Relaxed structures: amorphous SiO2/HfO2 with an oxide layer of 75% Ti and 25% Ba

Each slab has the added oxide between SiO2 below and HfO2 above. Learned potentials melted, quenched and relaxed it. DFT then relaxed only its middle, for up to 12 steps.

A slab (Ba2Hf24O110Si24Ti6), relaxed in r2SCAN:
166
Lattice="10.5 0 0 0 10.5 0 0 0 29" pbc="T T F"
O 7.487 4.775 5.178
O 4.785 4.361 5.288
O 6.222 2.207 5.451
O 2.153 3.563 5.648
O 9.976 4.324 5.612
O 9.567 6.902 5.644
Si 6.265 3.812 5.737
O 0.274 1.742 5.938
Si 8.825 5.439 5.941
O 1.538 8.068 5.864
O 9.984 9.557 6.033
O 6.051 10.086 6.011
O 8.296 1.01 6.104
Si 0.625 3.317 6.182
Si 3.409 4.463 6.171
O 2.889 5.972 6.192
O 4.306 8.141 6.268
Si 6.728 1.001 6.434
Si 10.488 8.053 6.382
Si 9.77 0.587 6.525
Si 2.859 7.511 6.632
Si 5.507 8.925 7.014
O 6.395 3.799 7.357
O 8.242 5.737 7.428
O 6.797 7.999 7.452
O 0.604 3.731 7.736
O 3.838 4.085 7.705
O 0.049 7.833 8.033
O 9.853 0.628 8.132
O 6.477 1.127 8.062
Si 7.15 6.618 8.245
O 2.609 7.785 8.216
O 4.895 9.647 8.332
Si 5.287 4.387 8.367
O 5.663 5.964 8.433
Si 1.333 8.109 9.099
Si 5.625 0.325 9.204
Si 0.233 4.333 9.216
O 10.033 5.803 9.397
O 1.248 9.725 9.469
Si 10.158 10.237 9.549
O 7.775 7.061 9.615
O 9.774 3.256 9.928
O 5.303 3.928 9.887
O 1.641 4.524 10.008
O 4.629 1.103 10.143
O 9.607 8.723 10.108
Si 9.283 7.06 10.159
O 6.76 10.092 10.166
O 1.515 7.176 10.442
O 9.964 0.799 10.768
Si 2.056 5.711 11.05
Si 9.455 2.33 11.22
O 3.668 5.627 11.17
Si 5.079 4.789 11.255
O 6.328 5.813 11.434
Ba 2.877 0.626 11.697
O 7.925 2.449 11.654
O 9.024 6.491 11.672
Si 6.482 9.589 11.661
O 4.916 9.142 11.913
O 7.307 8.285 12.038
Si 7.463 6.694 12.16
O 10.451 2.827 12.449
O 5.113 3.637 12.365
O 1.297 5.41 12.47
O 6.866 0.226 12.774
Ti 6.401 2.349 12.808
O 2.703 8.836 13.146
Si 4.233 8.409 13.236
Ti 0.303 4.277 13.537
O 4.66 6.87 13.512
O 7.367 6.356 13.727
O 4.942 1.344 13.833
O 6.868 2.918 14.337
O 9.333 4.895 14.404
O 4.868 9.167 14.589
Ti 6.206 10.384 14.576
O 1.401 3.711 14.913
Si 8.321 6.069 15.014
O 4.645 4.371 15.149
Ti 5.14 6.052 15.14
O 7.623 9.321 15.062
O 9.37 7.244 15.473
Hf 4.992 2.439 15.553
Ba 2.107 8.983 15.606
O 6.418 0.97 16.051
O 3.414 1.306 16.123
O 7.018 5.989 16.065
O 3.746 6.739 16.06
O 10.263 10.053 16.243
Ti 8.862 8.925 16.253
Si 1.283 3.868 16.528
O 0.11 4.897 16.865
O 1.09 2.448 17.352
O 2.474 4.47 17.514
O 5.16 2.399 17.735
O 1.535 7.311 17.845
O 8.559 7.65 17.797
O 8.367 10.137 17.82
O 8.6 2.153 17.853
Hf 10.253 0.911 18.005
O 5.245 5.083 17.953
Hf 3.506 6.321 18.047
O 5.303 7.49 17.96
O 1.706 10.313 17.994
O 5.074 10.28 18.009
Hf 3.443 0.975 18.095
Hf 6.811 1.064 18.148
O 8.409 5.159 18.223
Hf 10.154 6.341 18.167
Ti 6.775 6.257 18.371
Hf 8.627 3.549 19.4
Hf 1.61 3.636 19.411
Hf 5.08 3.702 19.401
Hf 1.616 8.831 19.429
O 3.253 2.464 19.469
O 3.359 7.754 19.535
Hf 5.125 8.868 19.455
Hf 8.548 8.891 19.483
O 6.826 2.532 19.617
O 10.427 2.477 19.586
O 6.921 7.656 19.742
O 10.308 7.796 19.681
O 10.245 10.317 19.749
O 3.321 5.034 19.846
O 0.022 5.064 19.76
O 6.692 5.065 19.922
O 3.363 10.228 19.913
O 6.859 10.284 19.868
O 1.592 3.889 21.533
O 5.094 3.886 21.531
O 8.589 3.888 21.53
O 1.596 9.139 21.537
O 5.09 9.137 21.531
O 8.591 9.137 21.534
O 1.592 1.167 21.729
O 5.09 1.166 21.73
O 8.591 1.164 21.727
O 1.593 6.417 21.728
O 5.092 6.415 21.725
O 8.592 6.416 21.728
Hf 3.341 0.052 22.019
Hf 6.84 0.053 22.016
Hf 10.341 0.054 22.018
Hf 3.342 5.303 22.014
Hf 6.841 5.303 22.014
Hf 10.341 5.304 22.015
Hf 1.591 2.64 23.118
Hf 5.091 2.64 23.118
Hf 8.59 2.641 23.115
Hf 1.593 7.888 23.12
Hf 5.092 7.889 23.116
Hf 8.592 7.889 23.119
O 3.339 1.493 23.544
O 6.842 1.494 23.54
O 10.341 1.495 23.542
O 3.343 3.935 23.489
O 6.841 3.937 23.492
O 10.338 3.936 23.489
O 3.343 6.742 23.54
O 6.842 6.744 23.54
O 10.343 6.743 23.542
O 3.345 9.184 23.495
O 6.839 9.186 23.49
O 10.341 9.185 23.493

A slab (Ba2Hf24O110Si24Ti6), relaxed in r2SCAN:
166
Lattice="10.5 0 0 0 10.5 0 0 0 29" pbc="T T F"
O 8.751 1.072 5.124
O 0.899 1.515 5.241
O 9.747 3.645 5.332
O 7.981 8.925 5.402
O 6.188 0.344 5.602
O 9.071 6.394 5.608
O 3.649 1.097 5.656
Si 9.928 2.061 5.712
Si 7.746 10.481 5.841
O 7.373 4.471 5.981
Si 8.949 4.845 6.113
Si 2.13 1.106 6.239
Si 8.864 7.868 6.283
O 10.311 8.581 6.362
Si 5.07 1.144 6.454
O 5.533 2.681 6.621
O 1.906 10.106 6.816
Si 6.373 3.944 7.131
O 9.815 1.931 7.341
O 8.029 0.079 7.447
O 2.064 2.247 7.373
O 5.334 5.141 7.472
Si 0.784 9.171 7.499
O 9.45 4.824 7.67
O 8.181 7.773 7.768
O 4.922 0.519 7.954
O 1.421 7.861 8.185
Si 9.256 0.728 8.28
O 7.304 3.575 8.425
O 10.433 10.126 8.511
O 3.167 4.187 8.621
Si 4.35 5.271 8.741
Si 2.384 2.801 8.836
O 3.718 6.763 8.82
Si 8.519 4.543 8.985
Si 7.909 7.546 9.339
Si 4.659 0.644 9.518
Si 2.266 7.314 9.458
O 8.651 1.364 9.601
O 3.467 1.764 9.633
O 7.905 5.942 9.581
O 1.061 2.8 9.705
O 6.54 8.221 9.849
O 5.161 4.954 10.086
O 1.562 6.006 10.122
O 4.378 9.627 10.073
O 6.081 1.026 10.198
O 9.333 3.977 10.238
O 9.064 8.212 10.286
O 2.195 8.383 10.71
Si 7.569 1.223 10.788
Si 0.051 3.091 10.938
Si 5.361 8.618 10.912
Si 4.793 5.549 11.541
O 4.839 7.163 11.481
O 8.153 10.432 11.619
O 7.407 2.573 11.684
Si 1.722 5.506 11.665
Si 9.062 9.067 11.675
O 10.073 1.96 11.886
O 0.78 4.224 11.875
O 2.477 0.228 11.972
O 3.281 5.148 11.963
Si 1.742 9.281 12.015
O 0.102 9.427 12.033
O 5.732 9.404 12.256
O 5.926 4.81 12.454
O 5.034 2.271 12.658
Si 6.315 3.214 12.721
O 1.082 6.565 12.695
O 8.356 8.187 12.861
Ba 8.985 5.547 12.99
Ti 3.59 1.221 13.083
O 2.143 8.721 13.526
Ti 6.733 8.939 13.778
O 2.592 2.446 13.931
Ba 9.251 1.166 14.116
O 7.21 3.356 14.058
O 3.946 0.061 14.379
Ti 1.651 6.891 14.517
O 7.268 10.281 14.623
O 3.326 6.401 14.901
O 0.293 2.983 15.043
O 5.91 7.861 14.972
O 0.571 5.632 15.179
Ti 2.583 9.646 15.228
Si 1.733 2.274 15.294
O 1.492 0.634 15.472
O 8.54 5.208 15.503
O 1.314 8.178 15.841
Ti 7.027 3.916 15.867
Ti 10.028 4.354 16.103
O 5.832 5.28 16.194
Hf 4.728 6.86 16.173
O 5.861 2.598 16.322
O 2.384 2.937 16.59
O 8.629 2.966 16.555
O 3.508 8.904 16.653
O 10.462 4.207 17.898
Hf 1.982 8.051 17.895
O 3.548 6.61 17.955
O 7.644 6.839 18.139
O 0.237 9.299 18.056
O 3.876 1.197 18.222
Hf 5.615 2.399 18.223
O 0.392 6.726 18.174
O 7.407 1.264 18.285
O 0.371 1.658 18.361
Hf 2.331 2.585 18.534
Hf 9.263 7.871 18.526
Hf 8.993 2.721 18.588
O 7.03 3.887 18.567
O 4.19 3.752 18.787
O 2.33 9.347 19.407
O 5.629 9.407 19.494
Hf 0.344 0.117 19.63
Hf 7.41 5.532 19.643
Hf 0.347 5.318 19.696
Hf 3.7 5.501 19.675
Hf 7.236 0.022 19.813
O 1.963 4.146 19.752
O 8.905 9.39 19.752
Hf 3.965 10.441 19.781
O 9.103 4.207 19.986
O 2.123 1.292 20.207
O 5.605 1.424 20.232
O 9.13 1.372 20.218
O 5.564 6.215 20.16
O 2.051 6.648 20.205
O 9.192 6.726 20.2
O 0.344 0.199 21.855
O 3.846 0.194 21.852
O 7.35 0.193 21.853
O 3.844 5.442 21.857
O 7.345 5.444 21.855
O 0.352 5.45 21.86
O 0.347 2.727 22.046
O 3.847 2.72 22.049
O 7.349 2.72 22.049
O 0.349 7.976 22.049
O 7.349 7.97 22.05
O 3.847 7.969 22.051
Hf 2.095 1.609 22.335
Hf 5.597 1.607 22.337
Hf 9.099 1.608 22.338
Hf 2.097 6.857 22.343
Hf 5.597 6.856 22.34
Hf 9.099 6.859 22.339
Hf 0.348 4.193 23.441
Hf 3.846 4.192 23.44
Hf 7.348 4.191 23.438
Hf 0.348 9.445 23.439
Hf 3.848 9.443 23.437
Hf 7.349 9.443 23.438
O 2.096 0.238 23.808
O 5.597 0.235 23.809
O 9.096 0.236 23.813
O 2.097 5.486 23.82
O 5.596 5.485 23.813
O 9.095 5.485 23.81
O 2.095 3.044 23.864
O 5.598 3.043 23.863
O 9.099 3.044 23.866
O 2.097 8.297 23.867
O 5.598 8.295 23.863
O 9.099 8.294 23.866

A slab (Ba2Hf24O110Si24Ti6), relaxed in r2SCAN:
166
Lattice="10.5 0 0 0 10.5 0 0 0 30" pbc="T T F"
O 8.5 3.417 5.322
O 6.526 1.433 5.841
Si 7.221 2.867 6.242
O 3.839 0.305 6.41
O 5.876 3.805 6.455
Si 9.366 3.855 6.712
Si 5.399 0.698 6.807
O 0.466 3.497 6.932
O 9.153 5.465 6.864
O 6.089 9.77 7.075
O 1.533 9.385 7.262
Si 2.679 0.043 7.558
O 8.234 2.994 7.594
O 3.312 3.668 7.555
O 7.688 7.738 7.652
O 1.906 1.447 7.79
Si 4.943 3.433 7.766
Si 1.785 3.06 7.857
O 5.182 1.82 7.997
Si 8.811 6.591 7.985
O 10.291 7.312 8.177
Si 6.584 8.789 8.242
Si 1.046 8.331 8.441
O 5.672 4.279 8.945
O 2.461 7.602 8.884
O 5.242 8.067 8.865
O 3.459 9.999 8.904
O 8.081 5.749 9.183
O 7.314 9.8 9.291
O 1.367 3.552 9.353
Si 3.756 8.474 9.436
O 0.505 9.265 9.655
Si 7.009 4.675 9.833
O 7.916 3.468 10.409
Si 2.089 4.078 10.745
O 3.535 4.879 10.66
Si 7.68 10.118 10.821
O 8.468 1.027 10.912
O 3.73 8.465 11.034
Si 10.328 8.955 11.071
O 6.223 5.168 11.16
O 8.714 8.939 11.192
O 1.104 5.071 11.544
O 0.194 7.452 11.509
Si 8.082 2.424 11.62
O 2.367 2.787 11.709
Si 4.735 5.14 11.777
O 6.351 10.208 11.761
O 0.4 10.175 11.957
Si 0.997 6.421 12.431
O 6.713 2.194 12.478
O 4.761 6.565 12.507
Si 3.791 7.852 12.537
O 4.303 1.299 12.694
O 9.183 2.9 12.716
Si 5.873 0.839 12.833
Si 3.451 2.649 12.902
O 4.419 3.972 12.905
O 2.386 7.1 12.88
Si 10.492 10.264 13.507
O 4.225 8.954 13.602
O 8.946 10.479 13.822
O 0.317 6.061 13.866
O 0.365 8.778 14.05
O 0.989 0.823 14.182
Si 9.146 3.142 14.323
O 8.294 6.927 14.267
O 6.06 0.413 14.384
O 2.736 2.687 14.402
O 8.195 4.401 14.668
O 0.218 3.286 14.786
Ti 9.963 7.481 14.806
O 5.951 5.798 15.036
Si 1.324 2.086 15.074
Si 7.563 5.811 15.15
Ti 4.718 9.775 15.244
O 8.468 2.035 15.268
Ti 8.471 0.18 15.701
Ba 2.159 5.103 15.716
O 2.818 9.641 15.809
O 3.509 7.158 16.043
O 8.8 8.637 16.02
O 5.684 8.544 16.055
Ba 6.071 2.796 16.288
O 0.629 7.445 16.372
Ti 5.237 6.734 16.491
O 10.076 0.115 16.594
O 4.601 0.685 16.613
O 1.454 2.001 16.673
O 7.759 5.941 16.774
Ti 2.426 8.405 16.941
O 7.373 0.531 17.066
O 4.37 5.066 17.083
Ti 9.969 8.704 17.382
O 1.147 9.408 18.116
Hf 0.635 0.938 18.227
O 5.696 6.89 18.427
O 3.52 8.939 18.414
Hf 4.389 0.261 18.493
O 9.278 1.819 18.567
O 2.326 6.788 18.604
O 9.687 7.178 18.628
O 2.275 4.312 18.831
O 6.179 4.417 18.812
O 9.479 4.599 18.821
Hf 7.735 5.755 18.814
O 9.25 9.694 18.847
O 6.085 9.625 18.884
Hf 4.111 5.491 19.022
Hf 7.643 0.469 19.122
O 2.775 1.38 19.071
O 5.747 1.699 19.072
Hf 0.69 5.729 19.268
O 0.621 1.881 20.154
Hf 9.434 3.051 20.225
O 7.645 7.169 20.232
Hf 2.464 8.362 20.228
Hf 2.313 2.944 20.298
Hf 5.829 8.224 20.25
Hf 6.176 3.162 20.367
Hf 9.499 8.384 20.39
O 4.141 6.988 20.48
O 7.774 1.898 20.603
O 4.218 4.027 20.621
O 0.737 7.058 20.682
O 0.695 4.324 20.805
O 7.777 4.446 20.762
O 0.759 9.549 20.78
O 4.156 9.618 20.769
O 7.753 9.641 20.828
O 2.469 3.173 22.434
O 5.965 3.177 22.437
O 9.471 3.181 22.433
O 2.47 8.425 22.425
O 5.97 8.428 22.43
O 9.47 8.43 22.434
O 2.471 0.452 22.628
O 5.972 0.456 22.623
O 9.471 0.457 22.62
O 2.47 5.699 22.622
O 5.971 5.703 22.624
O 9.469 5.707 22.631
Hf 0.717 4.588 22.916
Hf 4.22 4.584 22.916
Hf 7.721 4.591 22.918
Hf 0.72 9.839 22.912
Hf 4.222 9.838 22.912
Hf 7.721 9.84 22.912
Hf 2.471 1.922 24.019
Hf 5.971 1.922 24.018
Hf 9.472 1.924 24.014
Hf 2.471 7.172 24.009
Hf 5.971 7.175 24.013
Hf 9.471 7.178 24.019
O 0.719 0.774 24.441
O 4.223 0.775 24.44
O 7.722 0.774 24.44
O 0.717 3.216 24.391
O 4.216 3.217 24.395
O 7.722 3.216 24.388
O 0.722 6.026 24.442
O 4.22 6.026 24.436
O 7.718 6.027 24.447
O 0.723 8.467 24.385
O 4.22 8.467 24.384
O 7.72 8.469 24.386

A slab (Ba2Hf24O110Si24Ti6), relaxed in r2SCAN:
166
Lattice="10.5 0 0 0 10.5 0 0 0 29" pbc="T T F"
O 1.021 2.878 5.228
O 8.848 3.365 5.208
O 9.662 0.844 5.359
O 3.728 3.622 5.394
O 1.872 5.429 5.415
O 8.555 5.945 5.438
O 8.934 8.699 5.356
O 5.6 1.878 5.696
Si 10.038 2.383 5.748
O 6.349 4.383 5.69
Si 2.183 3.877 5.824
Si 7.954 4.515 5.954
O 3.03 7.819 6.042
Si 5.149 3.364 6.142
Si 8.817 10.15 6.09
Si 9.135 7.288 6.157
O 4.617 9.996 6.211
O 7.244 10.468 6.207
O 0.26 7.228 6.335
Si 1.817 6.752 6.37
Si 5.798 0.552 6.587
Si 4.233 8.568 6.877
O 5.679 7.827 7.072
O 10.024 2.492 7.376
O 2.139 3.711 7.444
O 8.223 7.359 7.516
O 8.171 4.303 7.57
O 9.385 9.998 7.592
O 4.959 3.397 7.77
O 2.187 6.271 7.882
O 5.723 0.973 8.169
Si 6.803 7.678 8.241
Si 9.48 3.697 8.318
O 0.044 4.913 8.42
O 3.749 8.803 8.391
O 1.15 9.013 8.389
Si 1.66 4.864 8.477
Si 5.258 2.317 8.928
Si 10.202 9.527 8.873
O 6.955 9.047 9.059
O 6.28 6.504 9.197
Si 2.494 9.011 9.359
O 3.961 2.111 9.834
O 8.972 3.391 9.828
O 10.258 0.307 9.943
O 6.429 2.826 9.877
O 2.119 4.625 10.005
O 2.516 10.468 10.011
O 9.612 8.552 10.079
O 2.637 7.97 10.606
Si 6.86 9.272 10.642
Si 7.599 3.538 10.683
Si 2.969 1.276 10.787
Si 6.249 6.406 10.803
O 5.441 9.965 10.929
O 1.701 2.228 11.097
O 7.095 5.061 11.087
Si 9.574 9.898 11.138
O 7.971 10.244 11.234
Si 1.919 3.81 11.401
O 4.738 6.519 11.366
O 6.984 7.778 11.391
Si 3.539 7.513 11.885
O 7.785 2.82 12.122
O 3.683 0.855 12.195
O 0.566 4.31 12.167
O 3.237 3.903 12.316
Si 4.813 10.216 12.409
O 10.063 9.791 12.631
O 4.151 8.769 12.757
O 2.654 6.75 12.978
O 8.746 5.173 13.319
O 5.981 0.085 13.46
Si 10.295 4.722 13.514
Ti 7.422 3.825 13.615
O 5.864 4.741 13.611
Ti 4.262 3.898 13.851
Ba 8.48 7.82 13.909
O 0.491 5.931 14.326
O 4.801 2.39 14.541
Ba 9.845 0.935 14.749
O 10.227 3.6 14.699
Ti 2.371 6.399 14.76
O 7.492 2.602 14.888
O 3.209 4.866 14.998
Ti 6.102 1.029 15.082
O -0.001 8.937 15.4
O 3.388 7.518 15.8
O 4.813 0.045 15.856
O 7.55 0.101 15.898
O 6.489 7.381 15.856
Ti 0.176 4.741 16.244
Hf 4.986 8.664 16.274
O 9.103 6.652 16.354
O 1.291 6.351 16.526
O 1.419 3.658 16.74
Ti 10.434 7.876 16.733
Hf 7.467 7.095 17.587
O 9.551 4.501 17.73
O 6.508 1.825 17.788
O 6.406 8.924 17.805
O 9.118 1.647 17.947
O 6.884 5.158 17.897
O 9.031 8.78 17.887
Hf 7.659 0.114 18.037
O 3.7 2.027 18.041
O 3.987 5.252 17.967
O 3.954 8.598 17.997
Hf 2.754 6.945 18.102
Hf 7.73 3.366 18.319
O 1.085 8.151 18.266
Hf 2.678 3.632 18.385
O 1.6 5.571 19.057
Hf 4.999 1.705 19.49
O 1.024 3.16 19.481
Hf 5.309 5.288 19.547
O 6.35 7.058 19.47
O 0.92 10.497 19.469
O 6.338 0.082 19.604
Hf 10.341 1.575 19.591
Hf 10.324 5.035 19.599
Hf 5.147 8.877 19.616
Hf 10.254 8.885 19.599
O 6.293 3.467 19.735
O 9.403 6.864 19.881
O 8.953 3.432 20.022
O 3.777 6.992 19.998
O 8.901 10.427 19.98
O 3.81 3.574 20.1
O 3.903 10.472 20.108
O 4.961 1.708 21.698
O 10.208 1.705 21.678
O 4.959 5.206 21.697
O 10.209 5.2 21.682
O 4.962 8.702 21.696
O 10.209 8.705 21.68
O 2.433 1.704 21.885
O 7.68 1.701 21.882
O 2.435 5.2 21.888
O 7.68 5.202 21.875
O 2.436 8.705 21.887
O 7.681 8.701 21.872
Hf 3.551 3.452 22.183
Hf 8.798 3.452 22.16
Hf 3.552 6.953 22.18
Hf 8.799 6.951 22.16
Hf 3.55 10.455 22.18
Hf 8.797 10.451 22.159
Hf 0.957 1.701 23.268
Hf 6.216 1.7 23.279
Hf 0.961 5.199 23.27
Hf 6.216 5.201 23.277
Hf 0.96 8.702 23.268
Hf 6.218 8.699 23.275
O 10.166 3.451 23.635
O 10.167 6.953 23.634
O 10.165 10.457 23.634
O 2.108 3.449 23.704
O 4.922 3.456 23.657
O 7.364 3.453 23.693
O 2.107 6.952 23.697
O 4.921 6.953 23.656
O 7.365 6.952 23.691
O 7.364 10.446 23.693
O 2.106 10.452 23.701
O 4.92 10.455 23.652

A slab (Ba2Hf24O110Si24Ti6), relaxed in r2SCAN:
166
Lattice="10.5 0 0 0 10.5 0 0 0 29" pbc="T T F"
O 0.058 4.29 5.22
O 0.013 8.662 5.212
O 9.067 2.102 5.329
O 8.322 10.027 5.291
O 1.52 6.485 5.463
O 8.272 7.332 5.486
O 6.614 1.457 5.61
O 2.605 4.09 5.585
O 2.578 8.879 5.552
O 8.034 4.657 5.682
Si 9.26 3.594 5.889
Si 1.286 8.006 5.94
Si 9.034 8.709 5.862
Si 8.101 0.973 5.965
Si 1.323 4.971 5.96
O 4.821 10.1 5.975
O 4.25 2.17 6.069
O 4.728 7.453 6.106
O 4.949 4.838 6.408
Si 3.943 8.838 6.402
Si 5.319 1.043 6.465
Si 3.852 3.66 6.497
Si 8.076 6.075 6.489
Si 5.199 6.271 7.112
O 6.773 6.34 7.373
O 9.481 3.463 7.506
O 9.126 8.83 7.486
O 8.233 0.871 7.587
O 1.112 4.947 7.588
O 9.29 6.03 7.571
O 1.049 8.034 7.553
O 3.565 8.89 7.981
O 5.707 0.946 8.055
O 3.523 3.583 8.057
Si 10.117 4.784 8.21
Si 10.39 8.672 8.489
O 4.507 6.543 8.559
Si 7.152 0.854 8.806
O 1.491 1.993 8.834
O 0.442 10.138 8.851
Si 3.753 7.819 9.192
Si 2.649 3.051 9.268
O 7.025 9.951 9.596
Si 0.642 0.938 9.742
O 9.791 4.796 9.725
O 7.362 2.044 9.931
O 2.422 7.178 9.868
O 10.47 7.87 9.959
O 9.7 1.437 10.152
O 1.931 4.151 10.294
O 4.705 8.553 10.278
O 3.738 2.652 10.455
Si 6.206 9.077 10.682
O 7.166 7.779 10.809
Si 1.149 7.154 10.904
O 1.409 0.695 11.133
Si 8.553 2.053 11.093
Si 9.473 4.952 11.278
Si 2.986 3.703 11.489
O 9.233 3.419 11.73
O 8.058 5.591 11.691
O 0.22 5.966 11.697
O 3.685 4.986 12.126
Si 7.195 6.866 12.123
O 6.071 9.742 12.128
O 1.98 7.588 12.273
O 3.526 0.31 12.39
O 8.123 1.226 12.389
Si 2.141 1.111 12.501
O 2.408 2.743 12.677
O 5.685 6.701 12.738
Ti 3.654 6.703 12.904
Ti 5.021 0.171 13.346
O 5.725 1.821 13.418
O 7.924 7.544 13.451
O 1.299 0.691 13.795
Ti 7.466 1.454 14.15
O 4.808 8.519 14.338
O 3.137 6.208 14.407
Ba 0.21 7.369 14.444
O 9.384 4.951 14.592
Ti 6.476 7.569 14.624
O 9.283 1.711 14.687
Ba 4.447 3.674 14.924
O 4.179 0.348 15.027
O 7.023 10.416 15.016
Ti 0.314 0.964 15.296
O 6.202 5.929 15.253
O 7.249 2.893 15.398
Ti 9.17 3.597 15.547
Si 4.055 9.345 15.567
O 2.523 8.94 15.699
O 0.525 2.926 15.767
O 0.031 9.76 15.77
O 7.135 7.971 16.343
O 3.158 2.238 16.839
O 4.919 9.157 16.947
Hf 6.974 10.04 17.122
O 5.697 1.207 17.237
O 8.253 4.329 17.19
Hf 6.796 6.051 17.201
O 5.608 4.357 17.345
O 0.347 7.643 17.341
O 0.875 0.902 17.391
O 2.882 4.775 17.445
Hf 1.483 9.368 17.371
O 8.246 1.263 17.512
Hf 1.406 3.085 17.543
O 0.319 4.856 17.599
Hf 6.903 2.775 17.718
O 2.827 7.874 18.051
O 8.694 9.464 18.084
Hf 1.688 6.253 18.177
Hf 4.018 1.428 18.338
O 8.318 6.46 18.465
O 5.305 6.545 18.561
Hf 9.755 0.727 18.821
O 10.222 2.724 18.753
O 3.088 10.261 18.786
Hf 4.281 4.63 18.946
Hf 9.546 7.945 19.018
Hf 4.556 8.466 18.969
Hf 9.363 4.642 19.075
O 6.167 9.736 19.15
O 5.293 2.76 19.273
O 0.499 9.467 19.325
O 2.639 2.874 19.38
O 7.712 3.321 19.563
O 0.266 6.398 19.676
O 2.793 5.757 19.86
O 8.501 0.512 20.454
O 0.532 1.038 20.666
O 3.485 8.635 20.695
O 0.205 4.224 20.793
O 8.487 5.355 20.849
O 8.659 8.186 20.905
O 5.07 4.569 20.966
O 5.974 7.944 21.047
Hf 1.578 2.738 21.211
Hf 6.562 3.051 21.232
Hf 1.863 9.893 21.247
Hf 7.004 9.79 21.314
O 5.867 1.129 21.387
Hf 1.469 6 21.468
O 1.012 7.969 21.583
O 2.89 1.289 21.738
Hf 7.141 6.473 21.994
Hf 9.561 0.974 22.157
O 2.506 4.195 22.217
O 8.195 2.47 22.279
Hf 9.35 4.282 22.374
Hf 4.349 8.109 22.45
Hf 9.734 8.253 22.616
O 7.072 4.545 22.681
O 3.053 6.523 22.676
Hf 4.476 0.88 22.82
O 0.158 2.663 22.8
Hf 4.36 4.782 22.78
O 8.384 9.931 22.823
O 0.382 10.025 22.767
O 10.433 5.942 22.86
O 5.668 9.69 22.94
O 3.155 9.672 22.98
O 5.438 6.495 23.213
O 4.807 2.83 23.295
O 8.2 7.231 23.387
